Relaxed structures from a DFT study of these cases:
- tetraisopropoxohafnium adsorbed on a full inhibitor layer of (dimethylamino)trimethylsilane (bound by SiMe3(NMe2) → SiC5H14N* + ½ H2; 2.0 per nm²) on bare W(110)
- the reaction Hf(OiPr)4 → C12H27HfO4* + H* (by C-H scission; Hf(OiPr)4 = tetraisopropoxohafnium) at a full inhibitor layer of (dimethylamino)trimethylsilane (bound by SiMe3(NMe2) → SiC5H14N* + ½ H2; 2.0 per nm²) on bare W(110)
- the reaction [C5H14NSi]* + Hf(OiPr)4 → OiPr* + [C5H14NSi]Hf(OiPr)3* (Hf(OiPr)4 = tetraisopropoxohafnium) at a full inhibitor layer of (dimethylamino)trimethylsilane (bound by SiMe3(NMe2) → SiC5H14N* + ½ H2; 2.0 per nm²) on bare W(110)
- the reaction Hf(OiPr)4 → Hf(OiPr)3* + OiPr* (Hf(OiPr)4 = tetraisopropoxohafnium) at a full inhibitor layer of (dimethylamino)trimethylsilane (bound by SiMe3(NMe2) → SiC5H14N* + ½ H2; 2.0 per nm²) on bare W(110)
- tetraisopropoxohafnium adsorbed on a full inhibitor layer of (dimethylamino)trimethylsilane (bound by SiMe3(NMe2) → SiC5H14N* + ½ H2; 2.0 per nm²), less one molecule per cell, on bare W(110)

They can include metastable forms and reference structures, such as a clean host or a free molecule. Learned potentials proposed many of the starting structures, and made any amorphous part.

A slab (C27H70HfN3O4Si3W84), relaxed in r2SCAN+rVV10 with the first 42 atoms held:
192
Lattice="12.9382 0 0 -5.9863 11.47 0 0 0 32.5" pbc="T T F"
W 3.862 0.273 6
W 11.586 0.819 6
W 6.373 1.365 6
W 1.159 1.912 6
W 8.883 2.458 6
W 3.669 3.004 6
W -1.545 3.55 6
W 6.179 4.096 6
W 0.965 4.643 6
W 8.69 5.189 6
W 3.476 5.735 6
W -1.738 6.281 6
W 5.986 6.827 6
W 0.772 7.374 6
W 8.497 7.92 6
W 3.283 8.466 6
W -1.931 9.012 6
W 5.793 9.558 6
W 0.579 10.104 6
W -4.635 10.651 6
W 3.09 11.197 6
W 0 0 8.235
W 7.724 0.546 8.235
W 2.51 1.092 8.235
W 10.235 1.639 8.235
W 5.021 2.185 8.235
W -0.193 2.731 8.235
W 7.531 3.277 8.235
W 2.317 3.823 8.235
W 10.042 4.37 8.235
W 4.828 4.916 8.235
W -0.386 5.462 8.235
W 7.338 6.008 8.235
W 2.124 6.554 8.235
W -3.09 7.101 8.235
W 4.635 7.647 8.235
W -0.579 8.193 8.235
W 7.145 8.739 8.235
W 1.931 9.285 8.235
W -3.283 9.832 8.235
W 4.441 10.378 8.235
W -0.772 10.924 8.235
W 5.805 9.547 10.446
W 3.866 0.268 10.478
W 11.582 0.82 10.466
W 6.366 1.377 10.464
W 1.169 1.916 10.476
W 8.881 2.458 10.485
W 3.671 2.984 10.464
W -1.54 3.554 10.463
W 6.186 4.115 10.471
W 0.956 4.643 10.469
W 8.686 5.184 10.487
W 3.476 5.728 10.46
W -1.744 6.269 10.479
W 5.984 6.831 10.468
W 0.773 7.385 10.484
W 8.49 7.907 10.478
W 3.282 8.472 10.478
W -1.932 9.017 10.47
W 0.581 10.109 10.49
W -4.622 10.669 10.48
W 3.07 11.183 10.472
W 0.023 0.028 12.611
W 10.263 1.645 12.611
W 5.054 2.176 12.597
W 2.306 3.872 12.608
W 4.793 4.926 12.605
W 2.137 6.59 12.618
W -3.101 7.08 12.622
W 4.602 7.669 12.606
W -0.585 8.18 12.624
W 7.136 8.77 12.608
W -3.275 9.827 12.62
W 4.437 10.357 12.617
W -0.752 10.918 12.631
W 7.756 0.505 12.665
W -0.199 2.701 12.651
W 7.551 3.257 12.66
W 9.993 4.376 12.721
W -0.392 5.45 12.662
W 7.308 6.054 12.741
W 2.497 1.1 12.78
W 1.89 9.229 12.822
C 9.379 0.275 14.305
C 0.689 3.75 14.406
H 1.773 4.148 14.535
H 4.179 10.897 14.513
C 8.959 3.775 14.635
H 7.907 3.324 14.707
H 9.931 1.126 14.778
H 0.153 4.596 14.9
N 7.212 6.07 15.122
H -2.715 7.301 15.143
N 2.411 1.423 15.176
H 4.495 1.761 15.221
H 9.535 3.019 15.185
H 5.119 5.78 15.2
N 1.963 9.316 15.219
H 12.274 0.303 15.335
H 6.184 7.905 15.311
H 7.949 8.058 15.295
H 3.534 3.227 15.375
H 6.064 4.291 15.375
H -0.159 9.395 15.389
H 5.81 0.21 15.471
H 2.859 7.419 15.453
H 4.003 8.764 15.456
H -4.358 10.944 15.508
Si 0.877 2.312 15.617
C 6.026 5.347 15.647
H 0.55 7.789 15.559
H -2.6 11.069 15.597
Si 2.245 11.065 15.636
C 3.589 2.179 15.671
Si 8.736 5.277 15.707
C 7.118 7.45 15.66
C 3.018 8.445 15.801
C 0.683 8.846 15.81
C 2.45 0.102 15.854
C -2.845 6.546 15.93
H -1.885 6.026 16.008
C 6.643 0.439 16.132
C -0.478 1.101 16.059
H 6.791 1.523 16.091
H 11.531 1.668 16.17
H 5.962 5.446 16.74
H 3.67 2.102 16.763
H 7.11 7.432 16.756
H 2.398 0.224 16.947
H -3.023 7.08 16.872
H 2.985 8.461 16.898
H 0.693 8.957 16.903
H -0.248 0.652 17.033
H 4.269 10.739 17.112
H 6.385 0.162 17.161
H 1.916 3.961 17.23
C 3.262 11.147 17.22
C 1.164 3.17 17.275
H 9.347 0.732 17.5
H 7.769 3.812 17.497
C 8.454 4.66 17.464
H 0.217 3.638 17.567
H 6.055 9.35 17.729
H 9.417 4.319 17.862
H 1.436 2.473 18.073
H 5.751 3.03 18.134
H 8.072 5.428 18.143
H 1.266 6.582 18.132
H 2.771 10.64 18.055
H -4.529 8.711 18.181
H -4.851 10.358 18.745
C 6.353 9.069 18.752
O 6.068 7.696 18.92
C 7.847 9.304 18.904
H 3.425 3.147 19.002
O 3.085 6.588 19.038
H 1.756 8.857 19.04
C 1.684 6.702 19.143
C 5.569 3.237 19.2
H 4.174 1.589 19.392
O 5.562 4.635 19.367
C 4.213 2.665 19.581
H 4.482 9.687 19.64
H 5.701 10.964 19.583
H 1.433 4.62 19.66
Hf 4.872 6.394 19.727
C 1.324 8.081 19.672
H 0.241 8.22 19.7
C 5.55 9.894 19.745
H 6.764 1.553 19.834
H 7.648 3.089 19.764
H 8.168 9.02 19.909
C 6.694 2.627 20.019
C 1.144 5.6 20.04
H 0.054 5.64 20.096
H 4.02 2.837 20.643
H 1.719 8.202 20.685
H 5.855 9.646 20.765
H 1.549 5.718 21.049
H 6.505 2.783 21.085
O 4.795 6.692 21.619
H 6.704 5.154 22.683
H 7.164 6.863 22.765
H 4.271 4.491 23.046
C 5.049 6.496 22.988
C 6.504 6.104 23.187
H 3.06 5.746 23.356
C 4.094 5.451 23.538
H 4.864 7.452 23.498
H 6.739 5.99 24.247
H 4.233 5.32 24.613

A slab (C27H70HfN3O4Si3W84), relaxed in r2SCAN+rVV10 with the first 42 atoms held:
192
Lattice="12.9382 0 0 -5.9863 11.47 0 0 0 32.5" pbc="T T F"
W 3.862 0.273 6
W 11.586 0.819 6
W 6.373 1.365 6
W 1.159 1.912 6
W 8.883 2.458 6
W 3.669 3.004 6
W -1.545 3.55 6
W 6.179 4.096 6
W 0.965 4.643 6
W 8.69 5.189 6
W 3.476 5.735 6
W -1.738 6.281 6
W 5.986 6.827 6
W 0.772 7.374 6
W 8.497 7.92 6
W 3.283 8.466 6
W -1.931 9.012 6
W 5.793 9.558 6
W 0.579 10.104 6
W -4.635 10.651 6
W 3.09 11.197 6
W 0 0 8.235
W 7.724 0.546 8.235
W 2.51 1.092 8.235
W 10.235 1.639 8.235
W 5.021 2.185 8.235
W -0.193 2.731 8.235
W 7.531 3.277 8.235
W 2.317 3.823 8.235
W 10.042 4.37 8.235
W 4.828 4.916 8.235
W -0.386 5.462 8.235
W 7.338 6.008 8.235
W 2.124 6.554 8.235
W -3.09 7.101 8.235
W 4.635 7.647 8.235
W -0.579 8.193 8.235
W 7.145 8.739 8.235
W 1.931 9.285 8.235
W -3.283 9.832 8.235
W 4.441 10.378 8.235
W -0.772 10.924 8.235
W -1.544 3.559 10.443
W 3.866 0.273 10.473
W 11.596 0.82 10.474
W 6.37 1.372 10.457
W 1.179 1.925 10.511
W 8.88 2.464 10.475
W 3.667 2.988 10.469
W 6.182 4.112 10.477
W 0.957 4.628 10.478
W 8.681 5.19 10.482
W 3.459 5.7 10.485
W -1.748 6.269 10.467
W 5.975 6.831 10.468
W 0.779 7.383 10.48
W 8.486 7.909 10.476
W 3.281 8.468 10.48
W -1.93 9.012 10.461
W 5.814 9.561 10.457
W 0.586 10.105 10.485
W -4.623 10.665 10.476
W 3.078 11.181 10.465
W 10.224 1.659 12.555
W 5.073 2.165 12.604
W -0.205 2.731 12.643
W 4.81 4.899 12.596
W -0.428 5.442 12.599
W 2.096 6.564 12.603
W -3.113 7.091 12.623
W 4.598 7.666 12.6
W -0.589 8.183 12.608
W 7.127 8.775 12.607
W -3.29 9.8 12.602
W 4.431 10.371 12.617
W -0.72 10.904 12.597
W -0.01 0.045 12.713
W 7.765 0.508 12.663
W 2.594 1.083 12.731
W 7.558 3.258 12.655
W 9.991 4.387 12.713
W 7.312 6.047 12.731
W 1.896 9.227 12.821
W 2.294 3.835 12.9
C 9.423 0.319 14.296
H 4.294 10.997 14.483
C -0.152 1.383 14.634
C 9.006 3.777 14.646
H 9.931 1.212 14.735
H 0.057 2.491 14.714
H 7.998 3.234 14.705
O 2.186 4.068 14.827
H 5.072 5.557 15.019
H 1.726 6.052 15.031
H -3.308 9.985 14.965
H -1.684 10.736 15.009
H 11.808 1.257 15.119
N 7.139 5.963 15.099
N 2.709 0.644 15.169
H 4.559 1.646 15.245
H 9.64 3.061 15.187
H -0.401 4.845 15.2
H -2.918 7.316 15.208
H 6.078 4.122 15.32
H 6.007 7.723 15.34
H 7.758 7.975 15.262
N 2.086 9.384 15.26
H 6.045 0.412 15.423
H 3.127 7.548 15.372
C -2.696 10.786 15.421
C 5.968 5.182 15.55
H 4.16 8.967 15.455
C 1.706 5.119 15.64
H 0.695 7.841 15.627
H -0.012 9.449 15.554
H 6.882 9.966 15.579
Si 8.663 5.228 15.746
C 6.976 7.323 15.652
Si 2.386 11.119 15.691
C 3.622 1.625 15.809
H 3.191 2.619 15.78
C 3.203 8.556 15.782
Si 1.036 0.7 15.871
C 0.848 8.884 15.907
C -3.03 6.591 16.026
C 0.269 4.9 16.07
C 6.81 0.512 16.186
H -2.045 6.153 16.187
H 7.005 1.583 16.3
C 7.349 10.495 16.411
H 3.628 5.563 16.53
H -2.635 10.565 16.499
H 0.161 3.97 16.632
H 5.801 5.309 16.629
H -0.053 5.728 16.705
H 3.85 1.337 16.845
C 2.617 5.31 16.839
H 7.02 7.316 16.751
H -3.309 7.145 16.93
H 3.175 8.513 16.879
H -4.84 9.848 16.871
H 0.919 8.958 17.003
H 6.439 0.13 17.142
H 4.436 10.724 17.115
H 6.583 10.685 17.17
C 3.459 11.195 17.238
H 1.61 2.615 17.444
H 2.665 4.397 17.443
H 9.611 0.781 17.481
C 1.137 1.637 17.498
H 7.634 3.709 17.472
C 8.322 4.558 17.475
H 2.241 6.114 17.476
H 0.126 1.765 17.899
H 9.272 4.208 17.895
H 5.021 7.432 17.948
H 2.964 10.74 18.101
H 1.7 1.043 18.226
H 7.919 5.304 18.166
H 7.653 1.617 18.72
C 5.095 7.2 19.022
H 0.754 4.399 19.142
O 5.14 5.8 19.146
H 7.249 7.394 19.069
H 2.955 7.298 19.321
H 6.377 8.893 19.425
H 5.881 0.057 19.502
O 6.186 2.671 19.639
Hf 4.78 3.963 19.569
C 6.374 7.811 19.57
H 3.799 8.832 19.607
C 7.227 1.731 19.726
C 3.863 7.748 19.727
O 3.027 3.491 20.149
C 6.669 0.392 20.179
C 0.812 4.395 20.232
H 1.466 11.101 20.208
H 8.667 3.221 20.313
H 1.375 2.33 20.357
H -0.193 4.247 20.632
H 1.18 5.37 20.564
H 6.458 7.599 20.639
H 9.156 1.555 20.681
C 8.312 2.248 20.655
C 1.75 3.299 20.712
H 3.914 7.518 20.794
H 6.241 0.488 21.18
H 7.918 2.358 21.668
C 1.868 3.264 22.226
H 2.554 2.474 22.536
H 2.253 4.219 22.59
H 0.896 3.081 22.686

A slab (C15H42N3Si3W84), relaxed in r2SCAN+rVV10 with the first 42 atoms held:
147
Lattice="12.9382 0 0 -5.9863 11.47 0 0 0 25" pbc="T T F"
W 3.862 0.273 6
W 11.586 0.819 6
W 6.373 1.365 6
W 1.159 1.912 6
W 8.883 2.458 6
W 3.669 3.004 6
W -1.545 3.55 6
W 6.179 4.096 6
W 0.965 4.643 6
W 8.69 5.189 6
W 3.476 5.735 6
W -1.738 6.281 6
W 5.986 6.827 6
W 0.772 7.374 6
W 8.497 7.92 6
W 3.283 8.466 6
W -1.931 9.012 6
W 5.793 9.558 6
W 0.579 10.104 6
W -4.635 10.651 6
W 3.09 11.197 6
W 0 0 8.235
W 7.724 0.546 8.235
W 2.51 1.092 8.235
W 10.235 1.639 8.235
W 5.021 2.185 8.235
W -0.193 2.731 8.235
W 7.531 3.277 8.235
W 2.317 3.823 8.235
W 10.042 4.37 8.235
W 4.828 4.916 8.235
W -0.386 5.462 8.235
W 7.338 6.008 8.235
W 2.124 6.554 8.235
W -3.09 7.101 8.235
W 4.635 7.647 8.235
W -0.579 8.193 8.235
W 7.145 8.739 8.235
W 1.931 9.285 8.235
W -3.283 9.832 8.235
W 4.441 10.378 8.235
W -0.772 10.924 8.235
W 3.867 0.27 10.473
W 11.589 0.819 10.48
W 6.367 1.374 10.458
W 1.159 1.898 10.491
W 8.882 2.465 10.482
W 3.662 2.989 10.466
W -1.537 3.559 10.46
W 6.185 4.115 10.471
W 0.956 4.632 10.475
W 8.684 5.188 10.488
W 3.475 5.731 10.463
W -1.746 6.267 10.472
W 5.981 6.833 10.472
W 0.778 7.38 10.484
W 8.486 7.907 10.474
W 3.279 8.468 10.481
W -1.933 9.011 10.459
W 5.813 9.561 10.456
W 0.582 10.104 10.487
W -4.62 10.662 10.475
W 3.072 11.182 10.463
W 10.218 1.654 12.559
W 5.074 2.174 12.594
W 2.31 3.814 12.614
W 4.801 4.912 12.601
W -0.404 5.431 12.637
W 2.117 6.537 12.625
W -3.104 7.087 12.616
W 4.601 7.667 12.605
W -0.594 8.175 12.616
W 7.127 8.777 12.611
W -3.291 9.818 12.595
W 4.423 10.356 12.615
W -0.742 10.906 12.612
W 0.007 0.037 12.721
W 7.751 0.498 12.665
W -0.185 2.735 12.683
W 7.556 3.267 12.663
W 9.996 4.382 12.732
W 7.306 6.054 12.747
W 2.568 1.093 12.759
W 1.88 9.216 12.812
C 9.407 0.267 14.294
H 4.288 10.949 14.473
C -0.222 1.299 14.615
H -0.347 2.436 14.687
H 7.931 3.26 14.715
C 8.956 3.768 14.653
H 9.901 1.16 14.751
H 11.784 0.953 15.08
H 5.091 5.776 15.141
N 7.188 6.055 15.145
H -1.529 11.267 15.145
N 2.749 1.017 15.182
H 4.527 2.162 15.17
H 9.57 3.03 15.185
H -2.744 7.221 15.213
N 1.925 9.315 15.217
H 6.194 7.909 15.338
H 7.96 8.016 15.319
H -3.047 10.367 15.302
H 3.062 3.108 15.436
H 6.024 4.286 15.378
H 2.567 7.314 15.414
H 3.878 8.502 15.417
H -0.161 9.665 15.426
H 6.246 0.81 15.539
H 0.324 7.967 15.498
C 5.979 5.346 15.631
C -2.517 11.271 15.614
C 3.551 2.163 15.673
C 7.116 7.431 15.685
Si 2.402 11.011 15.689
Si 8.689 5.233 15.757
C 2.865 8.305 15.772
C 0.599 8.983 15.801
Si 1.072 1.019 15.897
C -2.876 6.476 16.008
H 7.604 10.056 16.004
H -1.926 5.939 16.078
C 6.984 0.593 16.307
H 7.428 1.546 16.612
H 5.866 5.463 16.716
C -5.264 10.859 16.739
H -2.385 11.254 16.707
H 3.723 2.089 16.756
H 1.084 3.367 16.753
H 7.119 7.428 16.785
H -3.041 7.015 16.949
H 2.845 8.312 16.869
H 0.634 9.028 16.9
H 4.478 10.324 16.936
H 6.5 0.154 17.184
C 0.968 2.372 17.192
C 3.569 10.886 17.161
H 6.702 10.947 17.233
H 9.852 0.432 17.443
H 7.583 3.811 17.523
C 8.334 4.604 17.5
H -4.531 10.582 17.499
H -0.033 2.325 17.633
H 9.261 4.191 17.91
H 1.69 2.267 18.004
H 3.097 10.432 18.036
H 8.01 5.397 18.18

A slab (C27H70HfN3O4Si3W84, net moment 1 μB), relaxed in r2SCAN+rVV10 with the first 42 atoms held:
192
Lattice="12.9382 0 0 -5.9863 11.47 0 0 0 32.5" pbc="T T F"
W 3.862 0.273 6
W 11.586 0.819 6
W 6.373 1.365 6
W 1.159 1.912 6
W 8.883 2.458 6
W 3.669 3.004 6
W -1.545 3.55 6
W 6.179 4.096 6
W 0.965 4.643 6
W 8.69 5.189 6
W 3.476 5.735 6
W -1.738 6.281 6
W 5.986 6.827 6
W 0.772 7.374 6
W 8.497 7.92 6
W 3.283 8.466 6
W -1.931 9.012 6
W 5.793 9.558 6
W 0.579 10.104 6
W -4.635 10.651 6
W 3.09 11.197 6
W 0 0 8.235
W 7.724 0.546 8.235
W 2.51 1.092 8.235
W 10.235 1.639 8.235
W 5.021 2.185 8.235
W -0.193 2.731 8.235
W 7.531 3.277 8.235
W 2.317 3.823 8.235
W 10.042 4.37 8.235
W 4.828 4.916 8.235
W -0.386 5.462 8.235
W 7.338 6.008 8.235
W 2.124 6.554 8.235
W -3.09 7.101 8.235
W 4.635 7.647 8.235
W -0.579 8.193 8.235
W 7.145 8.739 8.235
W 1.931 9.285 8.235
W -3.283 9.832 8.235
W 4.441 10.378 8.235
W -0.772 10.924 8.235
W -1.544 3.559 10.443
W 3.866 0.273 10.473
W 11.596 0.82 10.474
W 6.37 1.372 10.457
W 1.179 1.925 10.512
W 8.88 2.464 10.476
W 3.667 2.988 10.469
W 6.182 4.112 10.477
W 0.957 4.627 10.478
W 8.681 5.19 10.482
W 3.46 5.7 10.484
W -1.748 6.268 10.467
W 5.976 6.831 10.468
W 0.779 7.383 10.48
W 8.486 7.91 10.475
W 3.281 8.468 10.48
W -1.93 9.012 10.461
W 5.813 9.562 10.457
W 0.586 10.104 10.485
W -4.623 10.665 10.476
W 3.078 11.181 10.464
W 10.224 1.659 12.554
W 5.074 2.165 12.604
W -0.205 2.731 12.643
W 4.81 4.899 12.596
W -0.429 5.442 12.599
W 2.096 6.564 12.602
W -3.113 7.091 12.623
W 4.598 7.667 12.6
W -0.591 8.181 12.61
W 7.127 8.776 12.607
W -3.289 9.801 12.602
W 4.431 10.371 12.617
W -0.719 10.903 12.597
W -0.009 0.046 12.713
W 7.765 0.507 12.663
W 2.594 1.083 12.731
W 7.558 3.258 12.655
W 9.991 4.387 12.714
W 7.312 6.048 12.73
W 1.896 9.226 12.821
W 2.294 3.835 12.901
C 9.424 0.318 14.296
H 4.297 10.997 14.482
C -0.151 1.383 14.636
C 9.005 3.776 14.647
H 9.931 1.21 14.736
H 0.059 2.49 14.715
H 7.998 3.231 14.705
O 2.184 4.065 14.828
H 5.072 5.559 15.019
H 1.728 6.049 15.039
H -3.306 9.986 14.969
H -1.683 10.738 15.011
H 11.808 1.257 15.119
N 7.139 5.965 15.097
N 2.71 0.645 15.175
H 9.64 3.061 15.188
H -0.401 4.841 15.204
H -2.908 7.314 15.202
H 4.558 1.647 15.252
H 6.079 4.125 15.32
H 6.011 7.728 15.333
H 7.763 7.974 15.262
N 2.084 9.38 15.258
H 6.047 0.414 15.42
H 3.122 7.543 15.369
C -2.694 10.788 15.425
C 5.969 5.185 15.55
H 4.156 8.961 15.456
H -0.015 9.45 15.547
C 1.706 5.115 15.644
C 6.978 7.324 15.649
H 0.688 7.84 15.626
H 6.882 9.963 15.58
Si 8.664 5.23 15.742
Si 2.386 11.115 15.688
C 3.621 1.626 15.815
H 3.189 2.62 15.785
C 3.199 8.55 15.78
Si 1.035 0.698 15.873
C 0.844 8.885 15.903
C -3.024 6.59 16.019
C 0.268 4.897 16.073
C 6.813 0.512 16.183
H -2.041 6.147 16.181
H 7.01 1.583 16.295
C 7.348 10.493 16.412
H 3.631 5.536 16.543
H -2.631 10.566 16.503
H 0.161 3.968 16.637
H 5.804 5.315 16.628
H -0.053 5.726 16.708
H 7.017 7.318 16.748
C 2.614 5.297 16.846
H 3.849 1.338 16.852
H -3.3 7.146 16.924
H 3.168 8.507 16.877
H -4.84 9.847 16.873
H 0.913 8.961 17
H 6.44 0.132 17.14
H 4.433 10.707 17.111
H 6.581 10.683 17.17
C 3.459 11.182 17.236
H 9.616 0.765 17.484
C 1.136 1.631 17.503
H 1.603 2.611 17.45
H 7.63 3.722 17.474
H 2.643 4.386 17.45
C 8.319 4.57 17.474
H 2.245 6.107 17.48
H 0.125 1.753 17.905
H 9.267 4.221 17.899
H 5.03 7.439 17.938
H 2.961 10.724 18.097
H 1.703 1.037 18.228
H 7.915 5.32 18.161
H 7.658 1.618 18.708
C 5.105 7.214 19.013
H 0.745 4.393 19.122
O 5.151 5.814 19.149
H 7.259 7.414 19.053
H 2.966 7.313 19.312
H 6.384 8.912 19.408
H 5.887 0.055 19.487
O 6.187 2.67 19.624
Hf 4.79 3.978 19.586
C 6.384 7.829 19.556
H 3.81 8.848 19.592
C 7.229 1.731 19.712
C 3.874 7.764 19.716
O 3.026 3.495 20.134
C 6.674 0.391 20.165
C 0.806 4.388 20.211
H 1.473 11.102 20.192
H 1.377 2.326 20.331
H 8.668 3.223 20.3
H 1.169 5.364 20.543
C 8.31 2.251 20.645
H -0.199 4.237 20.612
H 6.473 7.62 20.625
H 9.155 1.559 20.68
C 1.747 3.296 20.69
H 3.925 7.538 20.784
H 6.247 0.483 21.167
H 7.91 2.367 21.655
C 1.858 3.257 22.205
H 2.548 2.472 22.517
H 2.234 4.214 22.574
H 0.884 3.066 22.66

A slab (C15H42N3Si3W84), relaxed in r2SCAN+rVV10 with the first 42 atoms held:
147
Lattice="12.9382 0 0 -5.9863 11.47 0 0 0 25" pbc="T T F"
W 3.862 0.273 6
W 11.586 0.819 6
W 6.373 1.365 6
W 1.159 1.912 6
W 8.883 2.458 6
W 3.669 3.004 6
W -1.545 3.55 6
W 6.179 4.096 6
W 0.965 4.643 6
W 8.69 5.189 6
W 3.476 5.735 6
W -1.738 6.281 6
W 5.986 6.827 6
W 0.772 7.374 6
W 8.497 7.92 6
W 3.283 8.466 6
W -1.931 9.012 6
W 5.793 9.558 6
W 0.579 10.104 6
W -4.635 10.651 6
W 3.09 11.197 6
W 0 0 8.235
W 7.724 0.546 8.235
W 2.51 1.092 8.235
W 10.235 1.639 8.235
W 5.021 2.185 8.235
W -0.193 2.731 8.235
W 7.531 3.277 8.235
W 2.317 3.823 8.235
W 10.042 4.37 8.235
W 4.828 4.916 8.235
W -0.386 5.462 8.235
W 7.338 6.008 8.235
W 2.124 6.554 8.235
W -3.09 7.101 8.235
W 4.635 7.647 8.235
W -0.579 8.193 8.235
W 7.145 8.739 8.235
W 1.931 9.285 8.235
W -3.283 9.832 8.235
W 4.441 10.378 8.235
W -0.772 10.924 8.235
W 5.801 9.543 10.434
W 3.853 0.276 10.487
W 11.582 0.817 10.474
W 6.357 1.368 10.453
W 1.169 1.915 10.488
W 8.885 2.451 10.471
W 3.664 3.003 10.512
W -1.549 3.551 10.459
W 6.179 4.106 10.48
W 0.966 4.639 10.475
W 8.693 5.188 10.472
W 3.478 5.729 10.468
W -1.729 6.278 10.473
W 5.97 6.813 10.468
W 0.784 7.391 10.479
W 8.492 7.914 10.458
W 3.282 8.472 10.482
W -1.936 9.017 10.468
W 0.578 10.111 10.49
W -4.63 10.671 10.48
W 3.073 11.186 10.477
W 10.257 1.664 12.646
W 5.05 2.165 12.614
W 7.535 3.233 12.61
W -0.401 5.496 12.617
W 7.402 6 12.636
W 2.128 6.541 12.621
W -3.058 7.126 12.631
W 4.625 7.637 12.599
W -0.598 8.218 12.632
W 7.142 8.728 12.589
W -3.291 9.809 12.605
W 4.432 10.345 12.621
W -0.774 10.935 12.62
W 6.924 11.448 12.593
W 7.757 0.532 12.673
W -0.216 2.706 12.651
W 2.352 3.867 12.655
W 10.048 4.398 12.661
W 4.863 4.913 12.797
W 1.879 9.242 12.805
W 2.473 1.085 12.869
C 9.431 0.257 14.305
C 8.147 4.624 14.343
C 1.387 2.745 14.397
H 0.281 3.086 14.542
H 4.288 10.907 14.48
H 7.815 3.553 14.61
H 9.971 1.157 14.741
H 1.905 3.701 14.733
H 9.19 4.663 14.764
H 5.83 2.808 15.16
N 5.323 4.859 15.246
N 1.879 9.365 15.203
H -3.364 9.573 15.194
H 2.449 7.359 15.332
H 6.486 7.891 15.306
H -5.022 10.181 15.333
N 2.471 0.204 15.371
H 12.228 0.279 15.419
H 4.117 3.173 15.416
H 3.794 8.506 15.39
H -0.196 9.748 15.388
H -1.532 11.038 15.391
H 0.257 8.048 15.484
H 6.295 0.785 15.572
Si 7.012 5.436 15.612
H 4.25 1.278 15.72
C 5.132 3.468 15.683
C 2.776 8.321 15.734
C -4.004 10.326 15.685
Si 2.439 11.023 15.711
Si 1.414 1.55 15.823
H 3.349 5.372 15.755
H 4.502 6.709 15.806
C 0.547 9.062 15.78
C 3.828 0.299 15.906
H 8.12 7.59 15.888
C 4.366 5.659 16.03
C 7.078 7.271 15.982
C -0.285 0.898 16.215
C 7.047 0.62 16.337
H 11.97 1.739 16.37
H 7.487 1.59 16.586
H 5.273 3.354 16.768
H 2.748 8.281 16.831
H -3.956 10.134 16.769
H 0.572 9.118 16.878
H 4.497 10.25 16.949
H 3.849 0.089 16.986
H 6.756 7.444 17.016
H 12.684 0.307 17.135
H 4.502 5.498 17.11
H 6.588 0.215 17.243
H 7.646 3.609 17.249
C 3.589 10.808 17.182
H 3.01 2.824 17.31
C 7.532 4.694 17.266
C 2.018 2.382 17.39
H 9.879 0.332 17.522
H 8.508 5.12 17.523
H 1.32 3.184 17.648
H 3.09 10.316 18.022
H 6.848 4.954 18.078
H 2.03 1.677 18.227
